Relaxed structures: amorphous SiO2/HfO2 with an oxide layer of 50% Dy and 50% Zr

Each slab has the added oxide between SiO2 below and HfO2 above. Learned potentials melted, quenched and relaxed it. DFT then relaxed only its middle, for up to 12 steps.

A slab (Dy4Hf24O110Si24Zr4), relaxed in r2SCAN:
166
Lattice="10.5 0 0 0 10.5 0 0 0 29" pbc="T T F"
O 10.41 6.859 5.244
O 7.79 6.24 5.253
O 4.939 6.402 5.305
O 6.233 4.165 5.478
O 9.533 4.225 5.584
O 2.525 7.428 5.628
O 0.733 9.463 5.615
O 2.498 0.951 5.793
Si 6.339 5.727 5.808
Si 9.263 5.832 5.836
O 10.414 1.648 5.9
O 7.831 2.153 5.875
O 5.089 1.95 6.037
Si 0.988 7.881 5.964
Si 1.001 0.464 6.241
Si 6.422 2.822 6.346
Si 9.294 2.764 6.309
Si 3.802 6.824 6.42
Si 3.625 1.691 6.705
O 2.949 3.075 7.192
O 6.349 5.993 7.415
O 4.55 7.909 7.385
O 3.467 5.588 7.454
O 9.305 6.053 7.46
O 0.857 7.606 7.566
O 0.977 0.293 7.847
O 1.061 4.887 7.803
O 3.947 0.714 7.938
O 9.174 3.035 7.933
O 6.599 3.22 7.933
O 7.126 8.416 7.89
Si 2.572 4.368 8.066
Si 5.906 7.375 8.12
Si 0.24 6.236 8.196
O 9.079 9.995 8.579
O 6.504 0.295 8.683
Si 7.905 3.385 8.91
Si 7.565 9.588 8.909
Si 4.946 0.345 9.111
Si 0.079 10.305 9.104
O 2.825 4.077 9.646
O 4.366 9.465 9.647
O 7.956 4.817 9.695
O 5.464 7.119 9.673
O 0.392 6.531 9.768
O 0.817 9.108 9.878
O 7.797 2.293 10.11
O 10.484 0.949 10.229
O 2.853 7.426 10.243
O 4.733 1.405 10.301
Si 4.325 8.05 10.369
Si 1.27 7.7 10.508
O 7.508 9.187 10.472
Si 2.475 3.795 11.204
O 1.129 2.911 11.337
Si 8.122 5.18 11.274
Si 0.245 1.611 11.668
Si 7.747 2.33 11.721
O 9.636 5.298 11.71
Si 4.754 1.627 11.876
O 4.778 8.386 11.899
O 3.749 2.949 11.983
O 7.175 6.268 12.002
O 2.266 5.074 12.146
O 0.987 7.721 12.085
O 9.214 1.877 12.248
O 7.519 3.887 12.156
O 6.358 1.65 12.288
Dy 7.323 8.455 12.454
O 1.098 0.69 12.732
O 4.131 0.386 12.811
O 9.143 7.698 13.218
Zr 0.035 6.227 13.256
Si 4.449 9.257 13.27
Dy 0.127 9.341 13.643
Zr 6.951 5.12 14.006
O 5.092 5.833 13.996
Dy 3.21 4.609 14.072
O 5.846 8.995 14.057
O 8.712 10.278 14.124
O 3.285 8.716 14.184
Zr 2.395 1.162 14.481
O 9.111 4.943 14.527
O 3.945 2.635 14.579
O 1.375 2.789 14.671
O 1.182 5.271 14.717
O 6.545 3.403 14.768
O 0.649 7.692 14.765
Si 8.57 0.712 15.406
O 9.384 2.079 15.442
O 1.109 0.043 15.608
Hf 10.392 3.839 15.644
Dy 4.941 7.424 15.624
O 7.056 6.391 15.673
O 3.993 0.506 15.78
Zr 5.393 2.191 15.836
O 6.999 0.861 15.898
O 3.328 5.84 15.996
Hf 1.465 6.856 16.28
O 10.363 5.76 16.831
O 8.985 10.328 16.84
O 3.037 8.374 17.042
Hf 8.395 5.874 17.058
O 5.243 3.611 17.31
O 8.759 3.921 17.284
O 2.049 3.583 17.362
O 5.783 8.955 17.368
O 0.62 8.277 17.485
Hf 3.921 10.089 17.537
Hf 0.451 10.291 17.566
Hf 3.589 4.96 17.808
Hf 7.186 10.453 17.895
O 5.345 1.046 18.043
O 4.942 6.405 18.091
O 2.342 0.681 18.183
O 10.47 1.629 18.448
O 2.146 6.205 18.501
O 7.667 6.799 18.581
O 7.584 1.608 18.919
Hf 1.787 2.55 18.994
Hf 5.79 2.78 19.104
Hf 9.084 3 19.059
Hf 6.003 7.725 19.091
Hf 2.056 8.094 19.073
O 3.822 3.645 19.49
O 3.889 9.045 19.486
O 7.23 9.359 19.525
O 0.631 9.483 19.548
O 0.349 3.882 19.585
O 7.286 4.027 19.562
O 2.118 2.728 21.189
O 5.616 2.727 21.189
O 9.116 2.727 21.19
O 2.115 7.977 21.191
O 5.617 7.977 21.192
O 9.116 7.977 21.192
O 2.118 0.003 21.385
O 5.619 0.002 21.385
O 9.116 0.001 21.39
O 2.12 5.253 21.382
O 5.616 5.252 21.386
O 9.117 5.25 21.389
Hf 0.368 4.139 21.673
Hf 3.868 4.138 21.674
Hf 7.366 4.139 21.674
Hf 0.367 9.388 21.677
Hf 3.867 9.389 21.674
Hf 7.367 9.388 21.679
Hf 2.118 1.475 22.772
Hf 5.618 1.473 22.773
Hf 9.117 1.474 22.774
Hf 2.119 6.722 22.773
Hf 5.617 6.723 22.775
Hf 9.118 6.723 22.775
O 0.368 2.765 23.143
O 3.867 2.766 23.145
O 7.363 2.765 23.145
O 0.367 8.013 23.147
O 3.863 8.016 23.144
O 0.368 0.326 23.2
O 3.869 0.326 23.199
O 7.366 0.326 23.204
O 0.37 5.573 23.198
O 3.868 5.575 23.201
O 7.366 5.576 23.199
O 7.367 8.015 23.15

A slab (Dy4Hf24O110Si24Zr4), relaxed in r2SCAN:
166
Lattice="10.5 0 0 0 10.5 0 0 0 29" pbc="T T F"
O 8.519 3.264 5.239
O 7.074 5.351 5.169
O 4.987 6.878 5.329
O 9.658 9.838 5.36
O 0.181 1.954 5.508
O 0.359 4.674 5.52
O 10.15 7.222 5.531
O 5.812 2.971 5.607
O 3.707 4.437 5.643
O 2.232 6.563 5.598
O 7.643 7.976 5.609
Si 7.146 3.866 5.837
Si 6.57 6.749 5.819
Si 9.993 3.36 5.931
Si 3.713 6.039 5.991
Si 9.18 8.419 6.036
Si 0.732 6.16 6.1
Si 0.029 0.477 6.16
O 3.584 1.677 6.252
Si 4.358 3.107 6.34
O 1.559 10.446 6.368
Si 2.772 0.63 7.21
O 6.54 6.491 7.407
O 9.819 3.483 7.542
O 7.267 3.893 7.462
O 9.779 0.637 7.604
O 3.912 6.239 7.595
O 0.684 6.24 7.73
O 9.44 8.628 7.655
O 3.672 9.899 7.812
O 4.418 3.445 7.911
O 2.139 1.494 8.438
Si 8.556 4.02 8.417
Si 5.299 6.483 8.419
O 8.817 5.601 8.74
Si 9.726 9.904 8.68
O 5.175 7.943 9.04
Si 10.279 6.217 9.067
Si 4.249 9.263 9.183
Si 4.42 3.949 9.463
O 5.481 5.253 9.507
O 0.602 10.13 9.535
O 8.498 10.104 9.716
Si 1.427 1.018 9.803
O 8.485 3.175 9.806
O 10.046 7.573 9.938
O 5.261 10.254 9.976
O 0.454 5.19 10.14
O 3.005 8.89 10.133
O 3.112 4.625 10.17
O 0.412 2.18 10.293
O 4.743 2.655 10.387
O 2.673 0.883 10.788
Si 9.504 2.596 10.933
O 7.74 7.186 11.337
Si 8.494 10.28 11.338
Si 9.262 7.596 11.399
Si 3.812 1.825 11.482
O 2.805 6.869 11.581
Si 5.498 10.029 11.573
O 8.902 1.313 11.706
Si 0.263 5.134 11.737
Si 3.053 5.265 11.689
Si 3.14 8.426 11.692
O 9.777 3.823 12.04
O 4.792 8.605 12.037
O 9.462 9.128 11.963
O 7.042 10.018 11.955
O 4.786 0.784 12.289
O 10.055 6.469 12.313
O 3.001 2.772 12.424
O 1.656 4.848 12.476
Dy 6.288 6.04 12.46
O 4.353 5.063 12.571
O 2.334 9.279 12.772
O 7.272 4.383 13.42
Zr 9.113 3.967 14.324
O 10.003 2.299 14.538
O 5.054 2.693 14.453
Dy 2.901 3.159 14.46
O 5.896 6.284 14.556
Zr 2.289 9.727 14.766
O 2.182 7.512 14.925
O 3.027 1.102 14.971
O 0.002 5.205 14.992
O 7.083 0.614 15.205
Hf 5.965 4.29 15.167
Dy 4.258 7.075 15.649
Zr 5.249 0.93 15.659
O 4.113 9.373 15.669
O 0.53 9.822 15.716
Dy 9.179 0.739 15.769
O 3.948 4.73 15.833
O 7.813 3.903 15.88
Zr 0.81 6.673 16.091
O 5.547 2.684 16.99
O 10.005 7.658 17.215
O 5.237 7.678 17.442
O 1.762 5.51 17.46
O 2.301 7.995 17.545
O 5.434 0.132 17.577
O 9.425 2.578 17.56
O 2.273 2.934 17.609
O 5.962 5.115 17.592
O 2.315 0.04 17.774
Hf 4.097 3.929 17.847
O 9.368 5.18 17.811
O 9.379 10.414 17.751
Hf 7.699 4.018 17.957
Hf 0.585 9.328 17.964
Hf 3.991 9.216 18.051
Hf 0.502 3.891 18.159
Hf 5.854 6.671 19.111
O 7.561 7.681 19.076
Hf 5.857 1.208 19.232
Hf 9.228 1.238 19.238
Hf 2.341 1.433 19.234
O 7.444 2.498 19.188
Hf 2.253 6.688 19.245
Hf 9.264 6.735 19.173
O 4.167 2.488 19.291
O 3.931 5.24 19.415
O 0.562 2.487 19.548
O 0.531 7.843 19.481
O 3.995 7.804 19.566
O 0.554 0.012 19.676
O 7.52 0.084 19.735
O 0.635 5.218 19.712
O 7.555 5.218 19.657
O 4.05 10.489 19.713
O 5.795 1.148 21.329
O 2.29 1.151 21.33
O 9.292 1.151 21.333
O 2.289 6.402 21.331
O 5.794 6.398 21.327
O 9.295 6.399 21.327
O 2.293 3.873 21.526
O 5.793 3.871 21.52
O 9.294 3.871 21.528
O 2.292 9.124 21.529
O 5.794 9.12 21.523
O 9.292 9.122 21.523
Hf 0.543 4.988 21.815
Hf 4.043 4.987 21.811
Hf 7.544 4.986 21.809
Hf 0.541 10.238 21.815
Hf 4.044 10.236 21.812
Hf 7.543 10.238 21.814
Hf 2.293 2.4 22.915
Hf 5.793 2.4 22.913
Hf 9.292 2.4 22.919
Hf 5.793 7.649 22.913
Hf 9.292 7.649 22.913
Hf 2.292 7.65 22.916
O 0.542 1.105 23.29
O 4.042 1.103 23.284
O 7.543 1.105 23.289
O 0.543 3.548 23.343
O 4.044 3.546 23.338
O 7.539 3.548 23.34
O 0.541 6.355 23.29
O 4.045 6.353 23.285
O 7.544 6.354 23.282
O 0.54 8.798 23.341
O 4.044 8.795 23.339
O 7.542 8.796 23.34

A slab (Dy4Hf24O110Si24Zr4), relaxed in r2SCAN:
166
Lattice="10.5 0 0 0 10.5 0 0 0 29" pbc="T T F"
O 1.726 0.815 5.282
O 8.563 4.352 5.336
O 8.873 7.211 5.415
O 9.904 9.843 5.403
O 4.494 1.259 5.481
O 7.326 1.817 5.606
O 9.898 2.016 5.64
O 2.766 3.223 5.663
Si 0.227 0.651 5.944
O 5.592 3.574 5.887
O 6.58 5.995 5.944
Si 2.967 1.622 5.974
Si 8.563 2.838 6.021
Si 8.208 5.837 5.992
Si 5.797 2.002 6.149
O 1.761 5.754 6.168
Si 9.53 8.482 6.231
Si 2.728 4.519 6.617
Si 5.654 4.928 6.753
O 0.451 7.987 6.785
O 4.114 5.325 6.878
Si 1.43 6.865 7.319
O 8.553 8.902 7.444
O 0.432 0.506 7.56
O 2.876 1.287 7.568
O 8.455 3.114 7.635
O 8.64 5.703 7.562
O 5.712 1.647 7.72
O 2.737 7.598 7.949
O 2.188 3.916 8.032
O 6.353 4.644 8.199
Si 7.969 4.474 8.409
Si 1.719 0.686 8.543
O 0.811 6.047 8.571
Si 8.082 9.222 8.941
O 6.681 10.021 8.862
Si 6.14 1.01 9.114
O 2.11 9.712 9.169
Si 1.548 4.761 9.273
Si 3.063 8.418 9.287
O 4.59 8.863 9.479
O 7.299 1.943 9.705
O 8.054 7.828 9.742
O 8.917 10.355 9.832
O 1.532 1.457 9.971
O 7.959 4.777 9.993
O 0.401 4.168 10.179
O 2.856 4.885 10.221
O 5.144 0.728 10.401
O 5.301 5.816 10.483
O 2.917 7.392 10.589
Si 8.399 1.184 10.666
O 9.527 2.273 10.873
Si 5.118 9.605 10.853
Si 6.751 5.24 11.008
Si 3.746 5.981 10.961
Si 7.763 7.979 11.346
O 6.527 9.003 11.396
Si 10.295 3.535 11.54
Si 1.327 1.137 11.579
O 7.371 6.488 11.897
O 0.282 10.444 11.889
O 7.617 1.025 12.068
O 6.559 4.058 12.071
O 9.023 8.543 12.092
O 4.162 9.401 12.071
O 0.988 2.622 12.297
O 2.594 0.85 12.543
O 9.596 4.577 12.483
O 3.63 5.955 12.568
Zr 6.183 2.159 12.879
Si 10.206 9.278 12.919
Dy 2.961 8.077 13.13
O 0.842 8.132 13.191
O 4.294 3.109 13.58
Dy 7.949 5.106 13.943
Zr 2.572 2.121 14.082
O 5.735 0.77 14.242
O 9.654 9.903 14.279
O 6.943 3.089 14.499
O 8.976 6.926 14.513
O 1.904 4.049 14.634
Zr 3.822 5.036 14.583
Dy 0.452 6.154 14.746
O 5.553 6.197 14.707
O 3.447 9.134 14.99
O 9.58 4.269 15.091
O 2.697 6.703 15.068
O 1.327 1.63 15.598
Zr 5.176 9.918 15.629
O 3.878 1.359 15.79
O 6.561 8.34 15.83
Dy 8.978 8.617 15.802
Hf 5.68 2.483 15.91
O 4.447 4.026 16.135
Si 6.146 6.76 16.116
Hf 0.442 3.483 16.199
O 0.512 7.843 16.282
O 7.385 5.745 16.391
Hf 2.415 8.22 16.6
O 6.497 0.64 16.791
O 0.798 5.296 16.89
Hf 2.55 1.114 17.342
O 4.031 9.646 17.389
O 5.247 6.739 17.461
O 6.502 3.143 17.621
O 1.474 9.949 17.553
O 1.542 2.756 17.847
O 9.431 3.392 17.812
O 9.121 9.512 17.889
Hf 7.932 4.743 18.042
O 2.592 6.87 18.079
Hf 7.651 0.314 18.417
O 9.128 6.183 18.585
O 4.038 1.482 18.718
Hf 0.584 6.266 18.711
O 6.586 9.239 19.015
Hf 4.25 6.497 19.154
Hf 0.166 9.924 19.153
O 9.306 1.138 19.304
Hf 0.177 2.738 19.308
Hf 5.246 3.092 19.279
Hf 4.805 9.993 19.311
O 3.975 4.553 19.389
O 1.349 1.064 19.711
O 1 4.625 19.73
O 6.758 4.61 19.685
O 0.872 8.14 19.651
O 6.399 1.242 19.753
O 3.987 8.327 19.855
O 0.053 2.943 21.358
O 5.303 2.943 21.364
O 0.051 6.444 21.359
O 5.301 6.445 21.364
O 0.051 9.942 21.359
O 5.3 9.944 21.365
O 2.582 2.944 21.558
O 7.83 2.944 21.561
O 2.58 6.443 21.558
O 7.828 6.447 21.562
O 2.579 9.944 21.559
O 7.828 9.945 21.562
Hf 1.468 1.194 21.842
Hf 6.717 1.195 21.85
Hf 1.469 4.692 21.843
Hf 6.719 4.694 21.848
Hf 1.467 8.193 21.843
Hf 6.715 8.195 21.851
Hf 4.054 2.942 22.948
Hf 9.306 2.943 22.946
Hf 4.052 6.442 22.948
Hf 9.304 6.444 22.946
Hf 4.051 9.943 22.949
Hf 9.304 9.943 22.946
O 0.099 1.194 23.314
O 5.348 1.193 23.321
O 0.1 4.691 23.314
O 5.348 4.693 23.318
O 0.099 8.194 23.317
O 5.347 8.194 23.323
O 2.907 1.194 23.371
O 8.159 1.195 23.374
O 2.908 4.694 23.372
O 8.16 4.696 23.373
O 2.906 8.194 23.37
O 8.159 8.196 23.375

A slab (Dy4Hf24O110Si24Zr4), relaxed in r2SCAN:
166
Lattice="10.5 0 0 0 10.5 0 0 0 29" pbc="T T F"
O 9.453 1.031 5.25
O 0.976 9.902 5.242
O 2.692 1.472 5.262
O 9.105 8.671 5.449
O 3.424 9.337 5.435
O 3.265 4.152 5.485
O 4.354 6.725 5.508
O 8.498 3.562 5.631
Si 9.963 10.041 5.761
O 0.69 3.065 5.88
O 5.934 4.643 5.92
Si 2.359 10.477 5.857
Si 9.647 2.476 6.045
Si 2.338 2.895 6.013
O 8.193 6.123 5.976
Si 4.397 5.188 6.123
Si 4.208 8.184 6.255
Si 7.524 4.675 6.36
O 5.645 8.907 6.534
Si 8.807 7.499 6.582
O 10.143 7.243 7.445
O 9.979 10.101 7.384
O 2.252 0.192 7.489
O 9.347 2.107 7.608
O 2.799 2.696 7.569
O 3.351 7.867 7.608
O 7.481 0.161 7.735
O 3.961 5.355 7.691
O 7.769 8.031 7.689
Si 6.704 9.219 7.719
O 7.533 4.379 7.946
Si 9.003 0.622 8.165
Si 2.952 1.328 8.434
Si 3.072 6.487 8.444
O 1.5 6.109 8.577
O 4.458 0.77 8.697
Si 0.386 7.277 8.877
O 5.925 9.118 9.131
O 1.124 8.674 9.377
Si 7.013 4.363 9.489
O 9.331 0.505 9.715
O 2.076 0.938 9.817
Si 4.908 10.16 9.796
O 6.174 3.027 9.905
O 6.013 5.585 9.857
O 3.682 6.66 9.948
O 9.864 6.794 10.005
O 3.584 9.345 10.221
Si 2.01 9.764 10.217
O 8.368 4.582 10.329
Si 4.955 6.269 10.862
O 5.534 0.533 10.974
Si 9.223 5.746 11.049
Si 6.219 2.014 11.199
Si 8.829 0.537 11.27
O 7.775 1.748 11.362
O 5.776 7.492 11.643
O 8.402 9.617 11.836
O 1.644 9.798 11.778
O 10.399 5.04 11.885
O 8.267 6.596 12.036
O 4.373 5.361 12.106
O 10.009 0.978 12.294
O 5.43 2.527 12.503
Dy 1.482 1.525 12.678
Si 6.979 7.215 12.735
Si 10.177 4.328 13.354
O 8.706 3.74 13.534
Zr 2.491 8.941 13.52
O 3.442 0.381 13.609
O 0.921 3.348 13.575
Si 4.573 5.891 13.649
O 0.658 8.013 13.563
O 6.264 6.003 13.685
O 3.679 7.278 13.729
Dy 9.32 9.807 13.816
O 7.432 8.265 13.887
O 7.188 0.79 14.134
Hf 5.203 1.411 14.164
O 0.982 0.183 14.421
O 10.091 5.613 14.422
Si 0.269 7.037 14.812
O 4.128 5.08 14.974
Dy 7.596 4.424 15.182
O 3.576 2.302 15.369
O 6.046 2.844 15.418
O 2.901 9.094 15.486
Zr 2.531 0.629 15.731
O 9.687 7.939 15.662
O 1.497 6.693 15.792
O 5.394 7.28 15.828
O 5.445 0.082 15.883
Hf 7.232 7.823 15.904
Hf 7.388 1.197 16.046
O 8.875 10.331 16.1
O 8.716 2.814 16.349
Hf 3.476 7.175 16.255
O 8.035 6.171 16.484
Zr 4.392 3.822 16.682
O 0.983 1.351 17.315
O 6.077 4.506 17.44
O 3.375 0.618 17.532
O 3.307 5.515 17.547
O 1.171 8.698 17.623
O 6.71 8.759 17.607
Hf 10.22 10.113 17.642
Dy 10.197 6.829 17.716
O 6.306 1.331 17.816
O 0.522 4.707 17.786
Zr 10.052 2.912 17.869
O 3.876 8.287 17.952
Hf 5.093 10.081 17.988
O 3.317 3.14 18.453
O 9.175 1.071 18.607
O 9.246 8.727 18.628
Hf 2.092 4.764 19.039
O 8.545 3.467 19.067
Hf 7.07 4.945 19.143
O 8.553 6.362 19.139
Hf 2.409 1.357 19.187
Hf 2.349 8.65 19.258
Hf 7.421 1.667 19.392
Hf 7.498 8.147 19.36
O 1.385 6.71 19.539
O 1.032 10.278 19.637
O 1.026 3.01 19.679
O 6.454 10.139 19.737
O 3.675 10.238 19.691
O 6.151 3.194 19.845
O 6.098 6.667 19.763
O 2.175 1.419 21.394
O 7.425 1.418 21.396
O 2.174 4.912 21.392
O 7.424 4.915 21.397
O 2.173 8.418 21.39
O 7.422 8.416 21.395
O 4.896 1.413 21.584
O 10.147 1.421 21.591
O 4.896 4.91 21.589
O 10.145 4.917 21.588
O 4.895 8.412 21.587
O 10.145 8.418 21.59
Hf 0.764 3.169 21.878
Hf 6.014 3.163 21.877
Hf 0.759 6.666 21.874
Hf 6.01 6.662 21.878
Hf 0.761 10.169 21.876
Hf 6.012 10.164 21.877
Hf 3.428 1.412 22.978
Hf 8.677 1.418 22.981
Hf 3.425 4.91 22.978
Hf 8.677 4.915 22.981
Hf 3.423 8.412 22.975
Hf 8.674 8.415 22.98
O 2.129 6.667 23.345
O 2.131 10.164 23.349
O 2.133 3.167 23.354
O 4.575 3.159 23.403
O 7.383 3.166 23.354
O 9.825 3.169 23.407
O 4.57 6.66 23.402
O 7.379 6.669 23.352
O 9.821 6.665 23.403
O 4.572 10.162 23.399
O 7.38 10.166 23.352
O 9.822 10.168 23.402

A slab (Dy4Hf24O110Si24Zr4), relaxed in r2SCAN:
166
Lattice="10.5 0 0 0 10.5 0 0 0 29" pbc="T T F"
O 9.097 1.572 5.153
O 8.231 4.339 5.242
O 7.171 6.848 5.244
O 8.261 9.441 5.299
O 0.413 10.182 5.543
Si 9.341 0.075 5.804
Si 8.939 3.014 5.945
O 5.529 4.785 5.914
Si 7.1 5.345 5.924
Si 7.196 8.347 5.931
O 5.653 8.899 5.949
O 3.192 10.084 5.894
O 5.599 0.946 6.128
O 2.897 3.779 6.367
O 10.487 3.394 6.456
Si 4.717 10.113 6.514
Si 1.708 10.411 6.526
O 1.726 1.472 6.965
O 7.702 2.66 6.969
Si 1.526 3.075 7.03
Si 4.393 4.19 6.972
Si 6.295 1.896 7.266
O 9.164 0.213 7.422
O 7.541 5.536 7.483
O 7.702 8.119 7.461
O 5.116 2.912 7.668
O 1.435 9.415 7.783
O 4.487 10.1 8.123
O 4.138 5.215 8.205
Si 7.386 6.855 8.427
O 6.744 0.899 8.457
O 1.603 3.578 8.563
Si 8.28 0.438 8.743
O 5.848 6.997 8.926
O 3.522 7.63 9.136
Si 4.436 6.308 9.303
Si 1.473 10.082 9.33
Si 4.115 9.135 9.429
O 1.348 1.185 9.457
O 8.993 1.705 9.507
O 8.445 6.894 9.611
O 8.123 9.721 9.787
Si 1.568 2.705 9.949
O 8.939 4.418 9.895
O 2.859 9.854 10.099
O 0.335 9.397 10.263
Si 9.219 2.957 10.507
O 5.195 9.001 10.624
O 4.254 5.489 10.713
O 2.915 3.102 10.769
Si 8.797 5.805 10.761
O 0.297 2.988 10.927
O 5.528 3.197 11.16
Si 7.752 10.09 11.314
O 6.705 0.813 11.354
Si 4.13 3.991 11.383
O 10.237 6.218 11.403
O 8.201 2.835 11.765
Si 0.142 9.803 11.816
Si 6.669 2.331 11.937
O 7.659 5.75 11.86
O 9.145 10.443 12.076
Si 5.517 8.735 12.202
O 7.161 8.885 12.213
O 1.162 0.384 12.379
O 2.054 6.912 12.47
Si 0.452 6.875 12.693
O 5.255 7.242 12.768
O 10.472 8.48 12.789
O 3.846 4.28 12.988
O 4.839 9.818 13.165
O 6.287 2.309 13.493
Zr 3.578 6.396 13.591
Dy 7.158 5.985 13.883
O 0.08 6.174 14.077
Zr 1.1 1.342 14.173
O 9.615 1.42 14.416
O 3.235 1.461 14.545
O 8.558 4.408 14.518
Zr 5.327 0.65 14.605
Dy 9.121 9.755 14.554
O 1.343 3.264 14.934
O 7.867 7.776 14.929
O 7.231 0.251 15.024
Zr 3.483 3.448 15.061
O 5.303 5.577 15.091
O 2.692 5.385 15.235
O 3.516 7.652 15.15
O 0.927 10.144 15.18
Dy 7.874 2.463 15.274
Hf 10.236 4.785 15.546
O 5.395 2.405 15.857
Dy 2.696 9.317 16.137
O 4.69 10.191 16.274
Si 8.419 7.576 16.441
O 9.429 3.224 16.626
Hf 4.081 6.11 16.586
O 9.189 6.181 16.594
O 9.464 8.822 16.615
O 3.861 4.027 17
O 7.204 7.918 17.555
O 6.703 4.18 17.736
O 4.233 7.934 17.672
O 1.539 8.262 17.714
O 1.361 0.832 17.842
O 1.058 4.203 17.77
O 6.407 0.919 17.928
Hf 5.358 2.779 17.884
O 9.258 0.779 17.977
Hf 5.52 9.476 17.981
Hf 10.461 2.492 18.141
Hf 0.018 9.657 18.201
O 3.542 5.907 18.675
O 3.69 2.587 19.122
O 3.881 9.97 19.057
Hf 2.333 4.406 19.244
O 8.988 6.022 19.313
Hf 2.632 7.713 19.286
Hf 7.785 0.955 19.404
O 8.964 2.796 19.45
Hf 7.737 4.489 19.423
Hf 2.584 0.913 19.48
Hf 7.907 7.615 19.53
O 9.136 9.236 19.507
O 6.557 9.562 19.797
O 1.208 2.577 19.887
O 6.457 2.59 19.863
O 6.485 6.124 19.936
O 1.421 6.178 19.907
O 1.331 9.62 19.891
O 2.422 0.854 21.524
O 7.674 0.862 21.531
O 2.424 4.358 21.526
O 7.674 4.352 21.531
O 2.423 7.856 21.529
O 7.673 7.856 21.53
O 5.146 0.857 21.72
O 10.395 0.856 21.72
O 5.146 4.355 21.724
O 10.396 4.357 21.722
O 5.147 7.856 21.725
O 10.395 7.857 21.724
Hf 1.01 2.607 22.006
Hf 6.263 2.606 22.016
Hf 1.011 6.107 22.012
Hf 6.26 6.105 22.014
Hf 1.011 9.607 22.01
Hf 6.261 9.608 22.012
Hf 3.674 0.855 23.11
Hf 8.926 0.856 23.114
Hf 3.674 4.354 23.112
Hf 8.926 4.355 23.115
Hf 3.675 7.855 23.113
Hf 8.925 7.856 23.114
O 2.38 2.607 23.48
O 4.821 2.604 23.538
O 7.631 2.609 23.494
O 10.074 2.605 23.535
O 2.38 6.107 23.487
O 4.822 6.105 23.538
O 7.631 6.107 23.487
O 10.072 6.106 23.538
O 2.38 9.61 23.485
O 4.821 9.606 23.535
O 7.631 9.61 23.485
O 10.072 9.606 23.538
